Relaxed structures from a DFT study of MoCl5 adsorbed on Mo(110) precovered with 5.3 H per nm²

They can include metastable forms and reference structures, such as a clean host or a free molecule. Learned potentials proposed many of the starting structures, and made any amorphous part.

A slab (Cl5H6Mo65), relaxed in rev-vdW-DF2 with the first 32 atoms held:
76
Lattice="10.9074 0 0 -3.6358 10.2836 0 0 0 25" pbc="T T F"
Mo 0 0 6
Mo 2.727 0 6
Mo 5.454 0 6
Mo 8.181 0 6
Mo -0.909 2.571 6
Mo 1.818 2.571 6
Mo 4.545 2.571 6
Mo 7.272 2.571 6
Mo -1.818 5.142 6
Mo 0.909 5.142 6
Mo 3.636 5.142 6
Mo 6.363 5.142 6
Mo -2.727 7.713 6
Mo 0 7.713 6
Mo 2.727 7.713 6
Mo 5.454 7.713 6
Mo 0.909 1.285 8.226
Mo 3.636 1.285 8.226
Mo 6.363 1.285 8.226
Mo 9.089 1.285 8.226
Mo 0 3.856 8.226
Mo 2.727 3.856 8.226
Mo 5.454 3.856 8.226
Mo 8.181 3.856 8.226
Mo -0.909 6.427 8.226
Mo 1.818 6.427 8.226
Mo 4.545 6.427 8.226
Mo 7.272 6.427 8.226
Mo -1.818 8.998 8.226
Mo 0.909 8.998 8.226
Mo 3.636 8.998 8.226
Mo 6.363 8.998 8.226
Mo 4.551 10.276 10.446
Mo 0.034 0.009 10.463
Mo 2.74 0.007 10.458
Mo -0.899 2.574 10.459
Mo 1.822 2.59 10.455
Mo 4.539 2.571 10.476
Mo 7.289 2.567 10.456
Mo 0.899 5.146 10.451
Mo 3.62 5.131 10.465
Mo 6.36 5.128 10.456
Mo 9.076 5.141 10.467
Mo -2.724 7.714 10.465
Mo -0.015 7.719 10.478
Mo 2.724 7.698 10.457
Mo 5.452 7.688 10.453
Mo 1.827 10.264 10.454
Mo 0.909 1.293 12.605
Mo 3.657 1.308 12.603
Mo 6.392 1.268 12.643
Mo 0.018 3.841 12.627
Mo 5.467 3.812 12.604
Mo 8.187 3.799 12.633
Mo 2.709 3.863 12.638
Mo -0.864 6.398 12.636
Mo 1.832 6.419 12.631
Mo 4.578 6.417 12.647
Mo 0.992 9.021 12.623
Mo 6.386 8.982 12.595
Mo 9.062 1.247 12.672
Mo 7.282 6.392 12.688
Mo 3.654 9.037 12.67
Mo -1.796 8.96 12.751
H 4.919 0.4 13.735
H 6.731 2.944 13.748
H 9.495 2.913 13.742
H 3.994 2.963 13.731
H 3.104 5.53 13.731
H 2.23 8.068 13.739
Cl 5.222 9.717 14.677
Cl 1.424 0.205 14.827
Cl 5.998 6.261 14.843
Mo 7.454 8.281 14.783
Cl -1.096 7.505 14.872
Cl 7.266 8.451 17.144

A slab (Cl5H6Mo65), relaxed in rev-vdW-DF2 with the first 32 atoms held:
76
Lattice="10.9074 0 0 -3.6358 10.2836 0 0 0 25" pbc="T T F"
Mo 0 0 6
Mo 2.727 0 6
Mo 5.454 0 6
Mo 8.181 0 6
Mo -0.909 2.571 6
Mo 1.818 2.571 6
Mo 4.545 2.571 6
Mo 7.272 2.571 6
Mo -1.818 5.142 6
Mo 0.909 5.142 6
Mo 3.636 5.142 6
Mo 6.363 5.142 6
Mo -2.727 7.713 6
Mo 0 7.713 6
Mo 2.727 7.713 6
Mo 5.454 7.713 6
Mo 0.909 1.285 8.226
Mo 3.636 1.285 8.226
Mo 6.363 1.285 8.226
Mo 9.089 1.285 8.226
Mo 0 3.856 8.226
Mo 2.727 3.856 8.226
Mo 5.454 3.856 8.226
Mo 8.181 3.856 8.226
Mo -0.909 6.427 8.226
Mo 1.818 6.427 8.226
Mo 4.545 6.427 8.226
Mo 7.272 6.427 8.226
Mo -1.818 8.998 8.226
Mo 0.909 8.998 8.226
Mo 3.636 8.998 8.226
Mo 6.363 8.998 8.226
Mo 5.451 7.689 10.449
Mo 4.549 10.276 10.446
Mo 0.028 0.011 10.466
Mo 2.737 0.005 10.459
Mo -0.901 2.564 10.456
Mo 1.824 2.586 10.456
Mo 4.544 2.57 10.477
Mo 7.294 2.568 10.451
Mo 0.9 5.144 10.456
Mo 3.623 5.132 10.465
Mo 6.365 5.131 10.453
Mo 9.076 5.145 10.473
Mo -0.014 7.716 10.481
Mo 2.726 7.697 10.455
Mo 8.177 7.718 10.467
Mo 1.824 10.265 10.457
Mo 0.908 1.307 12.608
Mo 3.675 1.299 12.615
Mo 6.38 1.273 12.623
Mo 0.036 3.815 12.632
Mo 2.747 3.838 12.636
Mo 5.508 3.796 12.592
Mo 8.159 3.817 12.616
Mo -0.898 6.428 12.648
Mo 4.575 6.428 12.64
Mo 0.983 9.01 12.63
Mo 6.364 8.982 12.594
Mo 9.028 1.273 12.672
Mo 1.863 6.395 12.654
Mo 7.292 6.387 12.7
Mo -1.802 8.964 12.739
Mo 3.635 9.024 12.658
H 4.929 0.394 13.744
H 9.467 2.926 13.739
H 4.037 2.951 13.739
H 0.405 5.472 13.691
H 3.135 5.51 13.739
H 2.212 8.049 13.75
Cl 5.197 9.755 14.663
Cl 1.413 0.269 14.837
Cl 6.006 6.309 14.849
Mo 7.436 8.357 14.786
Cl -1.135 7.585 14.888
Cl 7.215 8.529 17.144

A slab (Cl5H6Mo65), relaxed in rev-vdW-DF2 with the first 32 atoms held:
76
Lattice="10.9074 0 0 -3.6358 10.2836 0 0 0 25" pbc="T T F"
Mo 0 0 6
Mo 2.727 0 6
Mo 5.454 0 6
Mo 8.181 0 6
Mo -0.909 2.571 6
Mo 1.818 2.571 6
Mo 4.545 2.571 6
Mo 7.272 2.571 6
Mo -1.818 5.142 6
Mo 0.909 5.142 6
Mo 3.636 5.142 6
Mo 6.363 5.142 6
Mo -2.727 7.713 6
Mo 0 7.713 6
Mo 2.727 7.713 6
Mo 5.454 7.713 6
Mo 0.909 1.285 8.226
Mo 3.636 1.285 8.226
Mo 6.363 1.285 8.226
Mo 9.089 1.285 8.226
Mo 0 3.856 8.226
Mo 2.727 3.856 8.226
Mo 5.454 3.856 8.226
Mo 8.181 3.856 8.226
Mo -0.909 6.427 8.226
Mo 1.818 6.427 8.226
Mo 4.545 6.427 8.226
Mo 7.272 6.427 8.226
Mo -1.818 8.998 8.226
Mo 0.909 8.998 8.226
Mo 3.636 8.998 8.226
Mo 6.363 8.998 8.226
Mo 0.895 5.148 10.444
Mo 2.731 7.699 10.448
Mo 0.039 0.01 10.464
Mo 2.738 0.002 10.462
Mo -0.902 2.564 10.453
Mo 1.817 2.585 10.457
Mo 4.538 2.572 10.483
Mo 7.288 2.566 10.453
Mo 3.62 5.133 10.457
Mo 6.36 5.13 10.454
Mo 9.078 5.144 10.465
Mo -2.727 7.718 10.47
Mo -0.022 7.717 10.489
Mo 5.445 7.691 10.456
Mo 1.824 10.261 10.459
Mo 4.543 10.282 10.451
Mo 0.9 1.296 12.634
Mo 3.648 1.306 12.606
Mo 5.441 3.839 12.617
Mo 8.163 3.806 12.609
Mo 0.026 3.857 12.626
Mo 2.736 3.863 12.612
Mo 1.888 6.393 12.622
Mo 4.543 6.43 12.636
Mo 0.983 9.026 12.621
Mo 6.382 8.997 12.601
Mo 6.391 1.287 12.651
Mo 9.04 1.262 12.659
Mo -0.905 6.398 12.669
Mo 7.289 6.394 12.687
Mo 3.646 9.026 12.666
Mo -1.798 8.97 12.767
H 4.919 0.407 13.732
H -0.433 2.249 13.689
H 4.001 2.974 13.736
H 0.433 5.473 13.708
H 2.225 8.052 13.737
H 6.721 2.956 13.752
Cl 5.17 9.71 14.669
Cl 1.439 0.165 14.843
Cl 5.929 6.257 14.824
Mo 7.4 8.281 14.787
Cl -1.184 7.492 14.913
Cl 7.17 8.454 17.143

A slab (Cl5H6Mo65), relaxed in rev-vdW-DF2 with the first 32 atoms held:
76
Lattice="10.9074 0 0 -3.6358 10.2836 0 0 0 25" pbc="T T F"
Mo 0 0 6
Mo 2.727 0 6
Mo 5.454 0 6
Mo 8.181 0 6
Mo -0.909 2.571 6
Mo 1.818 2.571 6
Mo 4.545 2.571 6
Mo 7.272 2.571 6
Mo -1.818 5.142 6
Mo 0.909 5.142 6
Mo 3.636 5.142 6
Mo 6.363 5.142 6
Mo -2.727 7.713 6
Mo 0 7.713 6
Mo 2.727 7.713 6
Mo 5.454 7.713 6
Mo 0.909 1.285 8.226
Mo 3.636 1.285 8.226
Mo 6.363 1.285 8.226
Mo 9.089 1.285 8.226
Mo 0 3.856 8.226
Mo 2.727 3.856 8.226
Mo 5.454 3.856 8.226
Mo 8.181 3.856 8.226
Mo -0.909 6.427 8.226
Mo 1.818 6.427 8.226
Mo 4.545 6.427 8.226
Mo 7.272 6.427 8.226
Mo -1.818 8.998 8.226
Mo 0.909 8.998 8.226
Mo 3.636 8.998 8.226
Mo 6.363 8.998 8.226
Mo 7.292 2.56 10.441
Mo 5.446 7.692 10.449
Mo 4.551 10.277 10.444
Mo 0.024 0.007 10.467
Mo 2.739 0.005 10.456
Mo -0.903 2.572 10.459
Mo 1.822 2.587 10.457
Mo 4.545 2.569 10.475
Mo 0.902 5.142 10.457
Mo 3.623 5.13 10.465
Mo 6.362 5.131 10.462
Mo 9.078 5.142 10.471
Mo -0.009 7.715 10.476
Mo 2.722 7.697 10.456
Mo 8.178 7.714 10.474
Mo 1.821 10.265 10.46
Mo 0.912 1.305 12.602
Mo 3.676 1.303 12.613
Mo 6.384 1.29 12.617
Mo 0.056 3.824 12.624
Mo 5.493 3.795 12.594
Mo 8.174 3.79 12.638
Mo 2.721 3.861 12.642
Mo 1.841 6.412 12.637
Mo 0.984 9.005 12.631
Mo 6.372 8.969 12.607
Mo 9.028 1.265 12.682
Mo -0.837 6.423 12.655
Mo 4.576 6.437 12.65
Mo 7.267 6.386 12.685
Mo -1.811 8.976 12.722
Mo 3.645 9.03 12.665
H 4.943 0.388 13.726
H 9.483 2.9 13.743
H 4.014 2.956 13.737
H 8.605 5.384 13.652
H 3.124 5.519 13.733
H 2.227 8.06 13.745
Cl 5.213 9.783 14.664
Cl 1.432 0.297 14.84
Mo 7.48 8.377 14.787
Cl 5.981 6.368 14.86
Cl -1.055 7.617 14.878
Cl 7.259 8.554 17.142

A slab (Cl5H6Mo65), relaxed in rev-vdW-DF2 with the first 32 atoms held:
76
Lattice="10.9074 0 0 -3.6358 10.2836 0 0 0 25" pbc="T T F"
Mo 0 0 6
Mo 2.727 0 6
Mo 5.454 0 6
Mo 8.181 0 6
Mo -0.909 2.571 6
Mo 1.818 2.571 6
Mo 4.545 2.571 6
Mo 7.272 2.571 6
Mo -1.818 5.142 6
Mo 0.909 5.142 6
Mo 3.636 5.142 6
Mo 6.363 5.142 6
Mo -2.727 7.713 6
Mo 0 7.713 6
Mo 2.727 7.713 6
Mo 5.454 7.713 6
Mo 0.909 1.285 8.226
Mo 3.636 1.285 8.226
Mo 6.363 1.285 8.226
Mo 9.089 1.285 8.226
Mo 0 3.856 8.226
Mo 2.727 3.856 8.226
Mo 5.454 3.856 8.226
Mo 8.181 3.856 8.226
Mo -0.909 6.427 8.226
Mo 1.818 6.427 8.226
Mo 4.545 6.427 8.226
Mo 7.272 6.427 8.226
Mo -1.818 8.998 8.226
Mo 0.909 8.998 8.226
Mo 3.636 8.998 8.226
Mo 6.363 8.998 8.226
Mo 9.977 2.539 10.435
Mo 9.088 5.114 10.444
Mo 7.269 10.263 10.438
Mo 2.727 0.012 10.467
Mo 5.445 0.001 10.461
Mo 1.809 2.574 10.472
Mo 4.534 2.581 10.466
Mo 7.251 2.566 10.465
Mo 6.359 5.137 10.471
Mo 0.925 5.152 10.46
Mo 3.627 5.178 10.478
Mo -2.704 7.699 10.45
Mo 0.032 7.695 10.477
Mo 2.745 7.724 10.451
Mo 5.469 7.715 10.462
Mo 4.542 10.274 10.477
Mo 9.146 1.232 12.598
Mo 0.877 1.262 12.635
Mo 6.35 1.296 12.642
Mo -0.059 3.79 12.584
Mo 5.479 3.834 12.624
Mo -0.863 6.426 12.647
Mo 7.384 6.393 12.629
Mo -1.836 8.982 12.605
Mo 0.939 9.025 12.595
Mo 3.652 9.039 12.61
Mo 6.402 8.993 12.636
Mo 3.681 1.272 12.662
Mo 2.676 3.864 12.665
Mo 8.193 3.895 12.711
Mo 4.529 6.386 12.677
Mo 1.856 6.466 12.775
H 7.657 0.401 13.731
H 5.914 5.52 13.674
H 4.964 8.1 13.664
H -0.37 9.865 13.706
H 6.719 2.926 13.756
H 7.665 8.087 13.763
Cl 2.277 2.153 14.611
Mo 1.049 4.695 14.694
Cl 9.62 3.542 14.822
Cl 3.208 6.01 14.914
Cl 0.174 6.942 14.861
Cl 1.233 4.259 17.006
